Relaxed surfaces of SrPd5 (P6/mmm)

Miller indices refer to the conventional cell with roughly a = 5.3 Å, c = 4.4 Å. A slab's termination, or an adsorbate's site, needn't be the most stable one. Unless it was free, the lattice is the bulk crystal's, which may come from another functional.

A (11-21) slab (50 Pd and 10 Sr atoms), relaxed in PBEsol:
60
Lattice="6.9074 0 0 -1.348 13.7489 0 0 0 26.8121" pbc="T T F"
Pd 6.505 0.362 7.862
Pd 1.972 0.208 8.943
Sr 4.25 2.422 8.857
Pd 0.617 2.517 8.866
Pd 3.83 6.022 8.871
Pd -0.052 9.333 8.88
Sr 3.561 9.286 8.912
Pd 5.548 11.75 8.932
Pd 3.129 12.883 8.879
Pd 6.237 4.951 8.954
Pd 1.262 7.058 8.952
Pd 1.777 4.661 9.941
Pd 1.088 11.529 9.929
Pd 2.1 2.268 11.078
Pd -0.315 3.459 11.143
Pd 4.18 4.57 11.078
Pd 2.776 6.857 11.146
Pd 1.42 9.151 11.095
Pd -0.996 10.313 11.14
Pd 3.498 11.433 11.094
Pd 2.09 13.723 11.145
Sr 6.894 0.002 11.165
Sr -0.662 6.87 11.213
Pd 4.498 2.188 12.252
Pd 3.819 9.06 12.276
Pd 2.413 0.944 13.4
Pd 0.018 2.108 13.398
Sr 2.078 4.379 13.406
Pd 5.532 4.379 13.406
Pd 4.138 6.65 13.414
Pd 1.743 7.814 13.412
Pd -0.662 8.974 13.41
Sr 1.404 11.254 13.406
Pd 4.857 11.254 13.406
Pd 3.469 13.533 13.402
Pd -1.011 13.447 14.536
Pd -0.342 6.571 14.56
Sr 4.817 1.889 15.599
Sr 4.169 8.757 15.647
Pd 1.38 1.902 15.667
Pd -0.025 4.189 15.734
Pd 4.47 5.3 15.669
Pd 2.056 6.491 15.734
Pd 0.717 8.785 15.667
Pd -0.69 11.074 15.718
Pd 3.803 12.194 15.672
Pd 1.388 13.357 15.717
Pd 2.378 4.098 16.871
Pd 1.72 10.978 16.883
Pd 2.893 1.701 17.86
Pd 0.326 2.737 17.941
Pd 4.826 3.807 17.858
Pd 3.539 6.241 17.947
Pd 2.184 8.55 17.869
Pd -0.322 9.624 17.933
Pd 4.167 10.758 17.88
Sr -0.754 13.222 17.9
Pd 2.859 13.175 17.932
Sr -0.095 6.336 17.955
Pd 4.558 8.397 18.95

A (20-21) slab (50 Pd and 10 Sr atoms), relaxed in PBEsol:
60
Lattice="10.2341 0 0 -2.8048 10.3417 0 0 0 25.6402" pbc="T T F"
Sr 0.045 0.016 7.965
Pd 2.23 8.953 8.538
Pd 3.621 3.743 8.576
Pd 1.116 3 8.724
Pd -0.319 8.321 8.72
Pd 6.926 0.504 8.771
Pd 6.186 3.031 8.771
Pd 5.457 5.678 8.776
Pd 4.814 8.229 8.775
Pd 8.716 2.411 9.15
Pd 7.332 7.5 9.153
Sr 2.353 6.197 9.712
Sr 3.829 1.036 9.801
Pd 7.517 4.814 10.205
Pd 6.01 9.955 10.438
Pd 0.431 1.513 10.789
Pd -0.244 4.089 10.766
Pd -0.954 6.688 10.762
Pd -1.672 9.258 10.785
Pd 3.474 9.267 10.826
Pd 4.932 4.114 10.851
Pd 2.327 3.406 11.082
Pd 0.901 8.575 11.088
Sr 7.436 2.062 11.819
Sr 6.038 7.143 11.815
Pd 0.917 5.802 12.409
Pd 2.304 0.624 12.469
Pd 4.176 2.521 12.824
Pd 3.468 5.104 12.82
Pd 8.585 5.104 12.82
Pd 2.761 7.687 12.816
Pd 2.066 10.275 12.82
Pd 7.183 10.275 12.82
Pd 6.02 4.406 13.231
Pd 4.632 9.584 13.171
Sr 0.899 3.065 13.825
Sr -0.499 8.146 13.821
Pd 6.036 1.633 14.552
Pd 4.61 6.802 14.559
Pd 3.462 0.941 14.814
Pd 2.005 6.094 14.789
Pd 8.609 0.95 14.856
Pd 7.891 3.52 14.878
Pd 7.18 6.119 14.875
Pd 6.505 8.695 14.851
Pd 0.926 0.253 15.202
Pd -0.58 5.394 15.435
Sr 3.108 9.173 15.839
Sr 4.584 4.011 15.928
Pd -0.395 2.708 16.487
Pd -1.78 7.797 16.49
Pd 7.256 1.887 16.92
Pd 2.123 1.979 16.866
Pd 1.48 4.53 16.864
Pd 0.75 7.177 16.869
Pd 5.821 7.208 16.916
Pd 0.011 9.704 16.869
Pd 4.707 1.255 17.102
Pd 3.316 6.465 17.064
Sr 6.891 10.192 17.675

A (10-10) slab (15 Pd and 3 Sr atoms), relaxed in PBEsol with the first 6 atoms held:
18
Lattice="4.3598 0 0 0 5.3577 0 0 0 27.773" pbc="T T F"
Pd 2.18 0 12.34
Sr 0 2.679 12.34
Pd 0 0 13.886
Pd 2.18 1.339 14.66
Pd 2.18 4.018 14.66
Pd 0 2.679 15.433
Pd 2.18 2.679 7.683
Sr 0 0 7.854
Pd 0 2.679 9.241
Pd 2.18 1.338 10.001
Pd 2.18 4.02 10.001
Pd 0 0 10.839
Sr 0 0 16.948
Pd 2.18 2.679 16.976
Pd 0 2.679 18.675
Pd 2.18 1.32 19.247
Pd 2.18 4.038 19.247
Pd 0 0 19.821

A (10-11) slab (50 Pd and 10 Sr atoms), relaxed in PBEsol with the first 32 atoms held:
60
Lattice="6.9074 0 0 2.7518 9.8767 0 0 0 31.2863" pbc="T T F"
Pd 2.752 4.064 11.936
Pd 7.581 9.002 11.936
Sr 2.752 1.158 12.995
Pd 6.206 1.158 12.995
Pd 5.167 3.627 12.995
Pd 4.128 6.096 12.995
Sr 7.581 6.096 12.995
Pd 3.089 8.565 12.995
Pd 7.581 3.19 14.055
Pd 5.504 8.128 14.055
Pd 3.089 4.206 14.584
Pd 7.918 9.144 14.584
Pd 0.674 0.284 15.114
Pd 5.504 5.222 15.114
Pd 2.05 2.316 16.173
Sr 5.504 2.316 16.173
Pd 7.918 4.785 16.173
Sr 3.426 7.254 16.173
Pd 6.88 7.254 16.173
Pd 5.841 9.723 16.173
Pd 3.426 4.348 17.232
Pd 8.255 9.286 17.232
Pd 1.011 0.425 17.761
Pd 5.841 5.364 17.761
Pd 3.426 1.441 18.291
Pd 8.255 6.38 18.291
Pd 5.841 1.004 19.35
Sr 1.348 3.473 19.35
Pd 4.802 3.473 19.35
Pd 3.763 5.943 19.35
Pd 2.724 8.412 19.35
Sr 6.178 8.412 19.35
Pd 1.957 0.829 7.907
Pd 4.471 1.862 8.281
Pd 2.392 6.84 8.298
Pd 6.913 2.713 8.801
Pd 4.697 7.981 8.821
Sr 4.886 4.968 9.709
Pd 8.233 4.923 9.784
Pd 7.194 7.374 9.808
Pd 3.451 0.001 9.885
Pd 2.423 2.493 9.859
Sr 9.584 9.839 9.881
Pd 4.845 2.082 10.863
Pd 2.747 6.921 10.878
Pd 7.244 3.057 11.415
Pd 5.154 7.972 11.42
Pd 6.164 5.502 20.414
Pd 1.299 0.552 20.462
Pd 3.748 1.578 20.87
Pd 8.623 6.533 20.975
Pd 4.204 7.595 21.404
Pd 6.178 2.566 21.555
Sr 3.908 4.646 22.365
Sr 8.808 9.414 22.402
Pd 1.726 2.207 22.503
Pd 7.563 4.617 22.458
Pd 6.539 7.114 22.485
Pd 5.557 9.573 22.509
Pd 4.246 1.798 23.39

A (30-31) slab (80 Pd and 16 Sr atoms), relaxed in PBEsol:
96
Lattice="5.3577 0 0 0 27.7562 0 0 0 27.061" pbc="T T F"
Pd 2.679 25.668 7.82
Pd 1.311 6.806 8.512
Pd 4.047 6.806 8.512
Pd 1.37 20.727 8.485
Pd 3.987 20.727 8.485
Pd 2.679 4.535 8.629
Sr 2.679 13.948 8.64
Pd 0 18.439 8.608
Pd 2.679 23.038 8.564
Sr 0 27.588 8.557
Pd 0 9.097 8.663
Pd 0 15.882 9.114
Pd 2.679 2.002 9.156
Pd 2.679 8.819 9.556
Pd 0 22.686 9.594
Pd 1.324 11.059 9.843
Pd 4.034 11.059 9.843
Sr 0 4.204 9.945
Sr 2.679 18.143 9.923
Pd 2.679 27.224 9.947
Pd 0 13.318 9.968
Pd 1.345 24.912 9.952
Pd 4.013 24.912 9.952
Pd 2.679 6.221 10.695
Pd 0 20.128 10.677
Pd 2.679 3.593 11.322
Pd 2.679 12.814 11.347
Pd 1.343 15.176 11.321
Pd 4.015 15.176 11.321
Pd 0 17.492 11.278
Sr 2.679 22.102 11.321
Pd 1.334 1.283 11.355
Pd 4.024 1.283 11.355
Sr 0 8.203 11.357
Pd 0 26.696 11.418
Pd 2.679 10.202 11.997
Pd 0 24.063 12.05
Pd 1.342 5.37 12.832
Pd 4.016 5.37 12.832
Sr 0 12.303 12.802
Pd 2.679 16.951 12.829
Pd 1.338 19.252 12.801
Pd 4.019 19.252 12.801
Sr 2.679 26.197 12.836
Pd 0 3.074 12.861
Pd 2.679 7.687 12.855
Pd 0 21.556 12.886
Pd 2.679 14.372 13.505
Pd 0 0.513 13.556
Pd 0 7.198 14.206
Pd 1.337 9.514 14.229
Pd 4.021 9.514 14.229
Pd 2.679 11.81 14.2
Sr 0 16.444 14.225
Pd 2.679 21.085 14.175
Pd 0 25.69 14.232
Sr 2.679 2.582 14.259
Pd 1.34 23.389 14.26
Pd 4.017 23.389 14.26
Pd 2.679 18.578 15.011
Pd 0 4.682 15.064
Pd 2.679 15.944 15.643
Pd 0 2.071 15.714
Sr 2.679 6.681 15.704
Pd 0 11.291 15.739
Pd 1.345 13.602 15.706
Pd 4.013 13.602 15.706
Sr 0 20.538 15.74
Pd 1.336 27.465 15.74
Pd 4.022 27.465 15.74
Pd 2.679 25.149 15.783
Pd 0 8.663 16.366
Pd 2.679 22.513 16.384
Pd 2.679 1.566 17.093
Sr 2.679 10.68 17.116
Pd 0 15.416 17.114
Pd 1.334 17.728 17.109
Pd 4.024 17.728 17.109
Sr 0 24.498 17.138
Pd 1.355 3.826 17.218
Pd 4.002 3.826 17.218
Pd 0 6.066 17.505
Pd 2.679 19.955 17.467
Pd 0 12.883 17.905
Pd 2.679 26.759 17.947
Sr 0 0.936 18.421
Pd 2.679 5.787 18.398
Pd 0 10.349 18.432
Pd 1.368 8.079 18.549
Pd 3.99 8.079 18.549
Sr 2.679 15.052 18.504
Pd 0 19.603 18.497
Pd 2.679 24.202 18.453
Pd 1.309 21.914 18.576
Pd 4.049 21.914 18.576
Pd 0 16.973 19.241

A (21-31) slab (70 Pd and 14 Sr atoms), relaxed in PBEsol:
84
Lattice="10.2341 0 0 -4.6245 13.0179 0 0 0 26.7891" pbc="T T F"
Pd -0.507 2.454 7.815
Pd 7.802 4.233 8.174
Pd 5.507 10.857 8.187
Pd 5.326 4.928 8.537
Pd 2.989 11.43 8.536
Sr 6.582 1.515 8.601
Pd 0.143 4.923 8.618
Sr 4.178 8.078 8.598
Pd -2.173 11.419 8.636
Pd 2.697 5.383 9.163
Pd 0.381 11.87 9.153
Pd 0.88 7.306 9.344
Pd 3.192 0.776 9.379
Pd 1.476 2.809 9.532
Pd -0.884 9.348 9.64
Sr 0.058 0.081 10.109
Pd 3.993 3.241 10.11
Sr -2.212 6.522 10.11
Pd 1.676 9.743 10.125
Pd 6.778 9.724 10.144
Pd -1.122 3.24 10.235
Pd 6.532 3.827 10.678
Pd 4.22 10.345 10.662
Pd 4.655 5.698 10.961
Pd 2.331 12.211 10.966
Pd 5.102 1.089 11.218
Pd 2.79 7.569 11.205
Pd 5.35 8.157 11.743
Pd 2.54 1.701 11.772
Pd 7.659 1.65 11.783
Sr 1.388 4.891 11.8
Pd 0.248 8.166 11.765
Sr -0.921 11.438 11.797
Pd -2.306 8.697 12.272
Pd -0.01 2.191 12.356
Pd 8.369 4.1 12.612
Pd 6.061 10.6 12.573
Pd 6.53 6.016 12.829
Pd 4.217 12.506 12.83
Pd 1.156 0.053 13.395
Pd 6.273 0.053 13.395
Sr 5.109 3.317 13.394
Pd -1.156 6.562 13.395
Pd 3.961 6.562 13.395
Sr 2.813 9.807 13.395
Pd 3.705 0.618 13.959
Pd 1.392 7.108 13.961
Pd 1.861 2.524 14.216
Pd -0.447 9.024 14.177
Pd -2.302 10.933 14.433
Pd -0.006 4.427 14.517
Sr 8.842 1.686 14.992
Pd 2.572 4.967 15.047
Pd 7.673 4.958 15.024
Sr 6.534 8.233 14.989
Pd 5.381 11.423 15.017
Pd 0.262 11.473 15.006
Pd 5.132 5.555 15.584
Pd 2.82 12.035 15.571
Pd 5.591 0.913 15.823
Pd 3.267 7.426 15.828
Pd 3.701 2.779 16.127
Pd 1.39 9.297 16.111
Pd 1.144 3.4 16.645
Pd -1.19 9.884 16.554
Sr 2.254 0.025 16.68
Pd 6.246 3.381 16.664
Sr -0.1 6.602 16.679
Pd 3.929 9.883 16.679
Pd 8.806 3.776 17.149
Pd 6.446 10.315 17.257
Pd 7.042 5.818 17.445
Pd 4.73 12.348 17.41
Pd 7.541 1.254 17.636
Pd 5.225 7.741 17.626
Pd -0.139 1.705 18.153
Sr 3.744 5.046 18.191
Pd -2.455 8.201 18.171
Sr 1.339 11.609 18.188
Pd 4.933 1.694 18.254
Pd 2.596 8.196 18.252
Pd 2.414 2.267 18.602
Pd 0.12 8.891 18.615
Pd -1.805 10.67 18.974

A (11-21) slab (25 Pd and 5 Sr atoms), relaxed in PBEsol with the first 12 atoms held:
30
Lattice="6.9074 0 0 0.674 6.8745 0 0 0 25.6709" pbc="T T F"
Sr 0 0 11.124
Pd 3.454 0 11.124
Pd 4.83 2.291 11.124
Pd 0.337 3.437 11.124
Pd 2.752 4.583 11.124
Pd 5.167 4.685 12.265
Pd 4.83 0.204 13.406
Sr 2.752 2.495 13.406
Pd 6.206 2.495 13.406
Pd 0.674 4.787 13.406
Pd 3.089 5.932 13.406
Pd 0.337 0.306 14.547
Pd 7.175 6.506 7.841
Pd 4.485 0.875 8.871
Pd 6.912 1.989 8.911
Pd 1.309 4.378 8.871
Sr 4.897 4.441 8.854
Pd 2.654 6.685 8.911
Pd 2.443 2.215 9.937
Sr 5.489 4.977 15.612
Pd 2.74 0.383 15.72
Pd 5.145 1.562 15.667
Pd 0.648 2.69 15.72
Pd 2.057 4.968 15.667
Pd 3.059 2.773 16.866
Sr 0.574 0.52 17.87
Pd 4.203 0.593 17.939
Pd 5.504 3.04 17.859
Pd 1 4.125 17.939
Pd 3.563 5.182 17.859

A (21-30) slab (60 Pd and 12 Sr atoms), relaxed in PBEsol:
72
Lattice="8.7196 0 0 0 14.175 0 0 0 25.9222" pbc="T T F"
Pd 2.219 7.079 7.875
Sr 8.705 14.145 8.024
Pd 8.711 11.017 8.44
Pd 4.368 11.094 8.525
Pd 2.148 2.613 8.614
Pd 6.57 2.571 8.61
Pd 2.194 9.638 8.697
Pd 6.529 9.631 8.771
Pd 8.709 8.187 8.871
Pd 4.375 8.202 8.979
Sr 0.075 5.103 9.346
Sr 4.287 5.007 9.51
Pd 2.123 12.116 9.482
Pd 6.596 12.124 9.5
Pd 4.357 1.86 9.901
Pd 8.717 2.14 10.097
Pd 4.354 13.256 10.247
Pd 2.109 0.504 10.312
Pd 6.603 0.499 10.326
Pd 6.559 7.519 10.28
Pd 2.161 7.609 10.408
Pd 0.004 13.07 10.777
Pd 2.266 3.019 11.209
Pd 6.449 3.016 11.201
Sr 0.012 10.054 11.245
Sr 4.344 10.2 11.287
Pd 8.711 7.031 11.791
Pd 4.369 7.108 11.758
Pd 6.514 5.545 12.047
Pd 2.202 5.552 12.09
Pd 2.308 12.687 12.096
Pd 6.408 12.694 12.099
Pd 8.717 4.076 12.186
Pd 4.361 4.059 12.513
Sr 4.357 0.97 12.887
Pd 6.54 8.105 12.92
Sr 8.717 1.055 13.035
Pd 2.181 8.095 13.002
Pd 0.001 12.141 13.409
Pd 4.357 12.124 13.736
Pd 2.048 3.506 13.823
Pd 6.668 3.513 13.826
Pd 6.562 10.648 13.833
Pd 2.154 10.655 13.876
Pd 4.351 9.169 14.131
Pd 0.009 9.092 14.164
Sr 8.704 6 14.636
Sr 4.371 6.146 14.677
Pd 2.089 13.184 14.721
Pd 6.626 13.181 14.713
Pd 4.363 3.13 15.145
Pd 6.521 8.591 15.514
Pd 2.243 1.526 15.597
Pd 6.469 1.521 15.61
Pd 2.2 8.681 15.643
Pd 8.714 2.944 15.675
Pd 4.357 14.06 15.825
Pd 8.716 0.165 16.022
Pd 2.236 4.077 16.422
Pd 6.483 4.084 16.44
Sr 8.647 11.193 16.412
Sr 4.435 11.097 16.576
Pd 0.015 7.998 16.943
Pd 4.349 8.013 17.052
Pd 2.169 6.569 17.151
Pd 6.554 6.562 17.225
Pd 2.21 13.629 17.313
Pd 6.508 13.587 17.308
Pd 0.009 5.106 17.398
Pd 4.351 5.183 17.482
Sr 4.345 2.055 17.898
Pd 6.578 9.121 18.047

A (21-31) slab (35 Pd and 7 Sr atoms), relaxed in PBEsol with the first 14 atoms held:
42
Lattice="6.9074 0 0 3.4259 9.6437 0 0 0 26.2468" pbc="T T F"
Pd 3.089 6.304 11.225
Pd 7.581 5.191 11.496
Sr 2.752 2.965 12.039
Pd 6.206 2.965 12.039
Pd 7.918 7.786 12.039
Pd 4.83 0.738 12.581
Pd 5.841 9.269 12.852
Pd 3.426 8.155 13.123
Pd 7.244 1.107 13.666
Sr 5.504 5.929 13.666
Pd 8.957 5.929 13.666
Pd 7.581 3.703 14.208
Pd 5.167 2.589 14.479
Pd 2.752 1.476 14.75
Pd 4.4 0.293 8.038
Pd 6.845 1.264 8.004
Pd 5.316 8.962 8.369
Pd 4.078 6.713 8.806
Sr 7.66 6.773 8.843
Pd 2.376 1.866 8.853
Pd 2.782 4.396 9.404
Pd 7.278 3.335 9.611
Pd 4.841 2.296 9.72
Pd 5.198 4.837 10.377
Pd 3.446 0.024 10.451
Sr 6.891 0.019 10.537
Pd 5.51 7.422 10.93
Pd 3.09 4.074 15.312
Pd 4.826 8.895 15.274
Sr 8.253 8.892 15.257
Pd 3.419 6.697 15.808
Pd 7.923 5.575 16.082
Pd 5.528 4.443 16.361
Sr 7.496 2.142 16.933
Pd 4.144 2.224 16.925
Pd 5.82 7.032 16.944
Pd 6.268 9.606 17.393
Pd 3.763 8.594 17.668
Pd 8.253 7.497 17.916
Pd 5.219 0.392 18.396
Sr 3.43 5.224 18.358
Pd 6.981 5.179 18.488

A (11-23) slab (80 Pd and 16 Sr atoms), relaxed in PBEsol:
96
Lattice="10.2529 0 0 1.8539 16.5503 0 0 0 25.6192" pbc="T T F"
Pd 1.078 0.546 7.821
Pd 9.372 2.114 8.525
Sr 4.513 2.288 8.524
Pd 2.616 4.915 8.476
Pd 7.351 6.257 8.517
Pd 1.279 7.496 8.481
Pd 5.195 10.516 8.528
Pd 8.642 13.145 8.488
Pd 3.043 14.591 8.534
Pd 7.345 15.751 8.483
Sr 10.597 10.581 8.567
Pd 7.276 3.666 9.085
Pd 3.061 11.986 9.083
Pd 1.595 2.512 9.452
Pd 5.13 5.207 9.546
Pd 8.968 8.106 9.461
Pd 3.032 9.342 9.548
Pd 7.64 10.723 9.465
Pd 4.821 16.357 9.456
Pd 7.209 1.046 9.566
Pd 11.154 13.474 9.57
Sr 10.168 5.156 9.761
Sr 5.96 13.435 9.78
Pd 3.067 6.767 10.286
Pd 9.113 15.024 10.289
Sr 0.069 0.029 10.815
Sr 6.103 8.306 10.782
Pd 3.082 4.166 10.94
Pd 0.967 8.316 10.939
Pd 5.172 0.014 10.956
Pd 8.792 2.668 11.015
Pd 7.342 5.517 11.009
Pd 4.572 10.947 11.02
Pd 9.119 12.421 10.955
Pd 3.136 13.781 11.026
Pd 3.074 1.561 11.47
Pd 9.113 9.827 11.507
Pd 0.924 3.031 12.061
Pd 4.743 5.885 12.137
Pd 9.044 7.221 12.062
Pd 3.327 8.628 12.148
Pd 6.956 11.297 12.069
Pd 4.83 15.504 12.068
Pd 7.554 0.329 12.151
Sr 6.033 3.052 12.225
Pd 10.764 14.157 12.162
Sr 1.816 11.337 12.252
Pd 9.083 4.606 12.802
Pd 4.877 12.885 12.817
Sr 1.892 6.154 13.367
Sr 7.928 14.439 13.395
Pd 4.553 0.612 13.468
Pd 3.197 3.334 13.457
Pd 10.634 8.863 13.472
Pd 9.218 11.606 13.482
Pd 9.131 1.987 13.551
Pd 7.005 6.194 13.55
Pd 4.917 10.27 13.557
Pd 2.784 14.46 13.558
Pd 4.848 7.664 14.112
Pd 10.887 15.93 14.149
Pd 0.572 3.711 14.594
Pd 9.389 6.544 14.599
Pd 6.618 11.974 14.61
Pd 5.169 14.823 14.605
Pd 6.934 0.927 14.663
Pd 4.842 5.07 14.664
Pd 2.741 9.175 14.68
Pd 10.879 13.325 14.679
Sr 1.785 0.911 14.805
Sr 7.857 9.185 14.837
Pd 4.848 2.468 15.331
Pd 10.894 10.724 15.334
Sr 8.001 4.057 15.839
Sr 3.793 12.335 15.858
Pd 2.807 4.017 16.05
Pd 10.929 8.149 16.071
Pd 8.831 12.284 16.074
Pd 6.752 16.445 16.053
Pd 9.14 1.134 16.163
Pd 6.321 6.768 16.155
Pd 4.993 9.385 16.158
Pd 2.112 14.979 16.168
Pd 0.647 5.505 16.537
Pd 6.684 13.825 16.534
Pd 6.616 1.74 17.136
Pd 0.665 2.9 17.085
Pd 5.319 4.346 17.132
Sr 3.364 6.91 17.052
Pd 8.766 6.975 17.091
Pd 2.429 9.995 17.138
Pd 6.609 11.234 17.102
Pd 11.344 12.576 17.143
Sr 9.448 15.203 17.096
Pd 4.589 15.377 17.094
Pd 0.776 0.395 17.798

A (20-21) slab (25 Pd and 5 Sr atoms), relaxed in PBEsol with the first 11 atoms held:
30
Lattice="5.3577 0 0 2.6788 9.8773 0 0 0 24.9575" pbc="T T F"
Sr 5.358 3.849 11.113
Pd 2.679 8.424 11.796
Pd 1.339 0.835 12.137
Pd 4.018 0.835 12.137
Pd 2.679 5.773 12.137
Pd 2.679 3.122 12.479
Sr 5.358 7.698 13.161
Pd 5.358 2.396 13.844
Pd 1.339 4.683 14.185
Pd 4.018 4.683 14.185
Pd 2.679 9.622 14.185
Pd 2.679 0.621 7.881
Pd 1.311 2.906 8.111
Pd 4.046 2.906 8.111
Pd 5.358 7.883 8.102
Pd 5.358 5.176 8.525
Sr 5.358 0.003 9.04
Pd 2.679 4.676 9.527
Pd 4.024 6.857 10.13
Pd 6.692 6.857 10.13
Pd 2.679 1.958 10.153
Pd 5.358 9.16 10.418
Pd 2.679 6.985 14.534
Sr 2.679 1.522 15.153
Pd 5.358 6.326 15.838
Pd 4.035 8.574 16.235
Pd 6.68 8.574 16.235
Pd 5.358 3.631 16.256
Pd 5.358 1.024 16.457
Sr 2.679 5.453 17.004

A (21-32) slab (80 Pd and 16 Sr atoms), relaxed in PBEsol:
96
Lattice="6.9074 0 0 2.8076 22.9657 0 0 0 26.3314" pbc="T T F"
Pd 3.45 0.051 7.792
Sr 6.745 0.136 8.003
Pd 2.2 2.284 8.295
Pd 3.605 13.735 8.346
Pd 6.553 3.301 8.43
Pd 8.013 14.858 8.412
Pd 5.245 20.619 8.445
Pd 3.856 9.026 8.52
Pd 4.142 4.323 8.715
Pd 5.575 15.813 8.687
Pd 4.303 18.237 9.041
Sr 7.54 18.321 9.045
Pd 2.856 6.721 9.116
Sr 6.143 6.804 9.136
Pd 1.474 8.96 9.593
Pd 2.907 20.418 9.613
Pd 3.147 15.903 9.737
Pd 7.344 21.576 9.713
Pd 1.695 4.419 9.757
Pd 5.862 10.027 9.793
Pd 3.426 11.267 9.798
Pd 4.894 22.713 10.028
Sr 5.621 13.416 10.45
Pd 0.72 2.005 10.488
Pd 2.109 13.507 10.478
Sr 4.11 2.009 10.571
Pd 7.621 15.78 10.821
Pd 6.205 4.241 10.887
Pd 7.972 11.106 11.067
Pd 5.21 16.845 11.11
Pd 9.377 22.584 11.145
Pd 3.802 5.34 11.152
Pd 2.783 18.012 11.268
Pd 1.422 6.539 11.373
Pd 6.946 8.739 11.837
Sr 3.491 8.783 11.796
Sr 4.905 20.199 11.817
Pd 8.304 20.214 11.779
Pd 5.591 10.991 12.263
Pd 6.938 22.447 12.257
Pd 3.167 12.074 12.421
Pd 1.735 0.622 12.533
Pd 5.901 6.355 12.486
Pd 7.292 17.841 12.458
Pd 6.254 1.761 12.744
Pd 7.65 13.175 12.735
Sr 2.82 15.44 13.114
Pd 6.27 15.452 13.126
Sr 1.392 4.01 13.217
Pd 4.849 3.998 13.205
Pd 3.468 6.274 13.596
Pd 4.864 17.689 13.587
Pd 5.218 13.095 13.846
Pd 2.477 18.828 13.799
Pd 3.827 1.609 13.873
Pd 1.044 7.375 13.91
Pd 5.528 8.459 14.068
Pd 6.989 19.969 14.074
Pd 4.173 10.711 14.494
Sr 7.627 10.667 14.536
Sr 9.022 22.216 14.514
Pd 5.623 22.202 14.552
Pd 2.789 12.911 14.959
Pd 1.428 1.438 15.064
Pd 5.908 2.604 15.221
Pd 7.317 14.11 15.179
Pd 4.55 19.832 15.186
Pd 3.147 8.344 15.265
Pd 4.914 15.209 15.444
Pd 3.497 3.67 15.511
Pd 3.491 17.445 15.844
Sr 7.009 17.44 15.761
Pd 2.102 5.943 15.854
Sr 5.498 6.034 15.881
Pd 9.033 19.702 16.303
Pd 7.693 8.183 16.533
Pd 5.256 9.423 16.538
Pd 1.064 3.547 16.594
Pd 2.517 15.031 16.575
Pd 6.582 20.839 16.618
Pd 2.737 10.49 16.739
Pd 4.112 21.997 16.718
Sr 4.976 12.646 17.196
Pd 8.262 12.729 17.215
Sr 3.579 1.129 17.286
Pd 6.816 1.213 17.291
Pd 5.543 3.637 17.645
Pd 6.976 15.127 17.616
Pd 7.263 10.424 17.812
Pd 3.106 4.592 17.919
Pd 4.566 16.149 17.901
Pd 8.681 21.797 17.886
Pd 7.514 5.715 17.985
Pd 8.919 17.166 18.036
Sr 4.374 19.314 18.329
Pd 7.669 19.399 18.539
